Relaxed crystal structures

YPd5Sn (P4/mmm), relaxed in r2SCAN:
{"group": "P4/mmm", "cell": {"a": 4.106, "c": 7.466}, "sites": [["Y", "1a", 0, 0, 0], ["Pd", "1c", 0.5, 0.5, 0], ["Pd", "4i", 0, 0.5, 0.275], ["Sn", "1d", 0.5, 0.5, 0.5]]}

Y7NbPd40Sn8 (I4/mmm), relaxed in r2SCAN:
{"group": "I4/mmm", "cell": {"a": 11.579, "c": 14.892}, "sites": [["Y", "2a", 0, 0, 0], ["Y", "4c", 0, 0.5, 0], ["Y", "8h", 0.2498, 0.2498, 0], ["Nb", "2b", 0, 0, 0.5], ["Pd", "8i", 0.2502, 0, 0], ["Pd", "8j", 0.2568, 0.5, 0], ["Pd", "16m", 0.1205, 0.1205, 0.3671], ["Pd", "16m", 0.1251, 0.1251, 0.1375], ["Pd", "32o", 0.1249, 0.3743, 0.3628], ["Sn", "16n", 0, 0.2489, 0.2505]]}

Y7RhPd40Sn8 (I4/mmm), relaxed in r2SCAN:
{"group": "I4/mmm", "cell": {"a": 11.567, "c": 14.907}, "sites": [["Y", "2a", 0, 0, 0], ["Y", "4c", 0, 0.5, 0], ["Y", "8h", 0.2509, 0.2509, 0], ["Rh", "2b", 0, 0, 0.5], ["Pd", "8i", 0.25, 0, 0], ["Pd", "8j", 0.2538, 0.5, 0], ["Pd", "16m", 0.1203, 0.1203, 0.3676], ["Pd", "16m", 0.1249, 0.1249, 0.1373], ["Pd", "32o", 0.1249, 0.3743, 0.138], ["Sn", "16n", 0, 0.2472, 0.2518]]}

PrY7Pd40Sn8 (I4/mmm), relaxed in r2SCAN:
{"group": "I4/mmm", "cell": {"a": 11.636, "c": 14.947}, "sites": [["Pr", "2a", 0, 0, 0], ["Y", "2b", 0, 0, 0.5], ["Y", "4c", 0, 0.5, 0], ["Y", "8h", 0.2508, 0.2508, 0], ["Pd", "8i", 0.2526, 0, 0], ["Pd", "8j", 0.2502, 0.5, 0], ["Pd", "16m", 0.1249, 0.1249, 0.3625], ["Pd", "16m", 0.1272, 0.1272, 0.1395], ["Pd", "32o", 0.1248, 0.3751, 0.3627], ["Sn", "16n", 0, 0.2509, 0.2505]]}

LuY7Pd40Sn8 (I4/mmm), no spin, relaxed in r2SCAN:
{"group": "I4/mmm", "cell": {"a": 11.596, "c": 14.937}, "sites": [["Y", "2a", 0, 0, 0], ["Y", "4c", 0, 0.5, 0], ["Y", "8h", 0.2503, 0.2503, 0], ["Lu", "2b", 0, 0, 0.5], ["Pd", "8i", 0.25, 0, 0], ["Pd", "8j", 0.2513, 0.5, 0], ["Pd", "16m", 0.124, 0.124, 0.3636], ["Pd", "16m", 0.125, 0.125, 0.1374], ["Pd", "32o", 0.1251, 0.3749, 0.3625], ["Sn", "16n", 0, 0.2496, 0.2503]]}

Y7OsPd40Sn8 (I4/mmm), no spin, relaxed in r2SCAN:
{"group": "I4/mmm", "cell": {"a": 11.575, "c": 14.869}, "sites": [["Y", "2a", 0, 0, 0], ["Y", "4c", 0, 0.5, 0], ["Y", "8h", 0.2503, 0.2503, 0], ["Os", "2b", 0, 0, 0.5], ["Pd", "8i", 0.2502, 0, 0], ["Pd", "8j", 0.2568, 0.5, 0], ["Pd", "16m", 0.1193, 0.1193, 0.3685], ["Pd", "16m", 0.1251, 0.1251, 0.1371], ["Pd", "32o", 0.1252, 0.3745, 0.3624], ["Sn", "16n", 0, 0.2475, 0.2512]]}

Y7Pd40PtSn8 (I4/mmm), no spin, relaxed in r2SCAN:
{"group": "I4/mmm", "cell": {"a": 11.582, "c": 14.887}, "sites": [["Y", "2a", 0, 0, 0], ["Y", "4c", 0, 0.5, 0], ["Y", "8h", 0.2508, 0.2508, 0], ["Pt", "2b", 0, 0, 0.5], ["Pd", "8i", 0.25, 0, 0], ["Pd", "8j", 0.2524, 0.5, 0], ["Pd", "16m", 0.1205, 0.1205, 0.3673], ["Pd", "16m", 0.1249, 0.1249, 0.1373], ["Pd", "32o", 0.1258, 0.3751, 0.3619], ["Sn", "16n", 0, 0.2473, 0.2519]]}

Y7IrPd40Sn8 (I4/mmm), relaxed in r2SCAN:
{"group": "I4/mmm", "cell": {"a": 11.577, "c": 14.876}, "sites": [["Y", "2a", 0, 0, 0], ["Y", "4c", 0, 0.5, 0], ["Y", "8h", 0.2507, 0.2507, 0], ["Ir", "2b", 0, 0, 0.5], ["Pd", "8i", 0.25, 0, 0], ["Pd", "8j", 0.2546, 0.5, 0], ["Pd", "16m", 0.1198, 0.1198, 0.368], ["Pd", "16m", 0.125, 0.125, 0.1372], ["Pd", "32o", 0.1252, 0.3745, 0.1379], ["Sn", "16n", 0, 0.2473, 0.2516]]}

Y7ScPd40Sn8 (I4/mmm), relaxed in r2SCAN:
{"group": "I4/mmm", "cell": {"a": 11.579, "c": 14.928}, "sites": [["Y", "2a", 0, 0, 0], ["Y", "4c", 0, 0.5, 0], ["Y", "8h", 0.2505, 0.2505, 0], ["Sc", "2b", 0, 0, 0.5], ["Pd", "8i", 0.2502, 0, 0], ["Pd", "8j", 0.2531, 0.5, 0], ["Pd", "16m", 0.1224, 0.1224, 0.3655], ["Pd", "16m", 0.125, 0.125, 0.1374], ["Pd", "32o", 0.1252, 0.3748, 0.1377], ["Sn", "16n", 0, 0.2488, 0.2508]]}

LaY7Pd40Sn8 (I4/mmm), relaxed in r2SCAN:
{"group": "I4/mmm", "cell": {"a": 11.639, "c": 14.95}, "sites": [["La", "2a", 0, 0, 0], ["Y", "2b", 0, 0, 0.5], ["Y", "4c", 0, 0.5, 0], ["Y", "8h", 0.2513, 0.2513, 0], ["Pd", "8i", 0.2525, 0, 0], ["Pd", "8j", 0.2502, 0.5, 0], ["Pd", "16m", 0.1248, 0.1248, 0.3624], ["Pd", "16m", 0.1273, 0.1273, 0.1395], ["Pd", "32o", 0.1248, 0.3751, 0.3627], ["Sn", "16n", 0, 0.251, 0.2505]]}

Y7TaPd40Sn8 (I4/mmm), relaxed in r2SCAN:
{"group": "I4/mmm", "cell": {"a": 11.578, "c": 14.889}, "sites": [["Y", "2a", 0, 0, 0], ["Y", "4c", 0, 0.5, 0], ["Y", "8h", 0.2496, 0.2496, 0], ["Ta", "2b", 0, 0, 0.5], ["Pd", "8i", 0.2502, 0, 0], ["Pd", "8j", 0.2572, 0.5, 0], ["Pd", "16m", 0.1203, 0.1203, 0.3675], ["Pd", "16m", 0.125, 0.125, 0.1375], ["Pd", "32o", 0.1249, 0.3741, 0.3628], ["Sn", "16n", 0, 0.2489, 0.2505]]}

LaPd3 (Pm-3m), no spin, relaxed in r2SCAN:
{"group": "Pm-3m", "cell": {"a": 4.201}, "sites": [["La", "1a", 0, 0, 0], ["Pd", "3c", 0, 0.5, 0.5]]}

Y7TaPd40Sn8 (I4/mmm), relaxed in PBEsol:
{"group": "I4/mmm", "cell": {"a": 11.469, "c": 14.818}, "sites": [["Y", "2a", 0, 0, 0], ["Y", "4c", 0, 0.5, 0], ["Y", "8h", 0.2496, 0.2496, 0], ["Ta", "2b", 0, 0, 0.5], ["Pd", "8i", 0.2502, 0, 0], ["Pd", "8j", 0.2567, 0.5, 0], ["Pd", "16m", 0.1207, 0.1207, 0.3678], ["Pd", "16m", 0.125, 0.125, 0.1368], ["Pd", "32o", 0.1249, 0.3742, 0.3634], ["Sn", "16n", 0, 0.249, 0.2505]]}
